Relaxed structures: F-43m InSb(110) on Pnma GeS(001)

4 cells of InSb(110) on 3 of GeS(001), with [1-11] along [010]; the film is strained by −1.3% and −4.4% in the plane and +2.3% along its normal. The learned potential PET-MAD placed the film on the substrate, for up to three pairs of terminations. DFT then relaxed up to 6 Å on each side of the interface, with the rest of the substrate held and the rest of the film rigid, and the same atoms of each slab alone.

The strained slab of F-43m InSb(110) alone (40 In and 40 Sb atoms), relaxed in r2SCAN+rVV10:
80
Lattice="-10.8062 0 0 -3.6021 -10.5188 0 0 0 35.84" pbc="T T F"
Sb -4.332 -10.108 6.995
Sb -11.537 -7.478 6.995
Sb -7.934 -4.849 6.995
Sb -4.332 -2.219 6.995
In -12.505 -9.942 7.85
In -8.903 -7.312 7.849
In -5.301 -4.683 7.85
In -1.699 -2.053 7.849
In -4.973 -9.087 9.572
In -12.178 -6.458 9.572
In -8.575 -3.828 9.572
In -4.973 -1.198 9.572
Sb -7.758 -9.032 9.711
Sb -4.156 -6.402 9.711
Sb -11.36 -3.773 9.711
Sb -7.758 -1.143 9.711
In -12.224 -10.33 12.02
Sb -4.186 -10.297 12.02
Sb -11.39 -7.667 12.02
In -8.622 -7.7 12.02
In -5.02 -5.071 12.02
Sb -7.788 -5.037 12.02
Sb -4.186 -2.408 12.02
In -1.417 -2.441 12.02
Sb -7.788 -8.982 14.38
In -5.02 -9.015 14.38
In -12.224 -6.386 14.38
Sb -4.186 -6.352 14.38
In -8.622 -3.756 14.38
Sb -11.39 -3.723 14.38
Sb -7.788 -1.093 14.38
In -5.02 -1.126 14.38
In -12.224 -10.33 16.74
Sb -4.186 -10.297 16.74
Sb -11.39 -7.667 16.74
In -8.622 -7.7 16.74
In -5.02 -5.071 16.74
Sb -7.788 -5.037 16.74
Sb -4.186 -2.408 16.74
In -1.417 -2.441 16.74
Sb -7.788 -8.982 19.1
In -5.02 -9.015 19.1
In -12.224 -6.386 19.1
Sb -4.186 -6.352 19.1
In -8.622 -3.756 19.1
Sb -11.39 -3.723 19.1
Sb -7.788 -1.093 19.1
In -5.02 -1.126 19.1
In -12.224 -10.33 21.46
Sb -4.186 -10.297 21.46
Sb -11.39 -7.667 21.46
In -8.622 -7.7 21.46
In -5.02 -5.071 21.46
Sb -7.788 -5.037 21.46
Sb -4.186 -2.408 21.46
In -1.417 -2.441 21.46
Sb -7.788 -8.982 23.82
In -5.02 -9.015 23.82
In -12.224 -6.386 23.82
Sb -4.186 -6.352 23.82
In -8.622 -3.756 23.82
Sb -11.39 -3.723 23.82
Sb -7.788 -1.093 23.82
In -5.02 -1.126 23.82
Sb -4.158 -10.337 26.132
Sb -11.362 -7.707 26.132
Sb -7.76 -5.077 26.132
Sb -4.158 -2.448 26.132
In -12.184 -10.386 26.254
In -8.582 -7.756 26.254
In -4.98 -5.127 26.254
In -1.378 -2.497 26.254
In -5.302 -8.618 27.983
In -12.507 -5.988 27.983
In -8.905 -3.358 27.983
In -5.302 -0.729 27.983
Sb -7.93 -8.794 28.829
Sb -4.328 -6.165 28.829
Sb -11.532 -3.535 28.829
Sb -7.93 -0.905 28.829
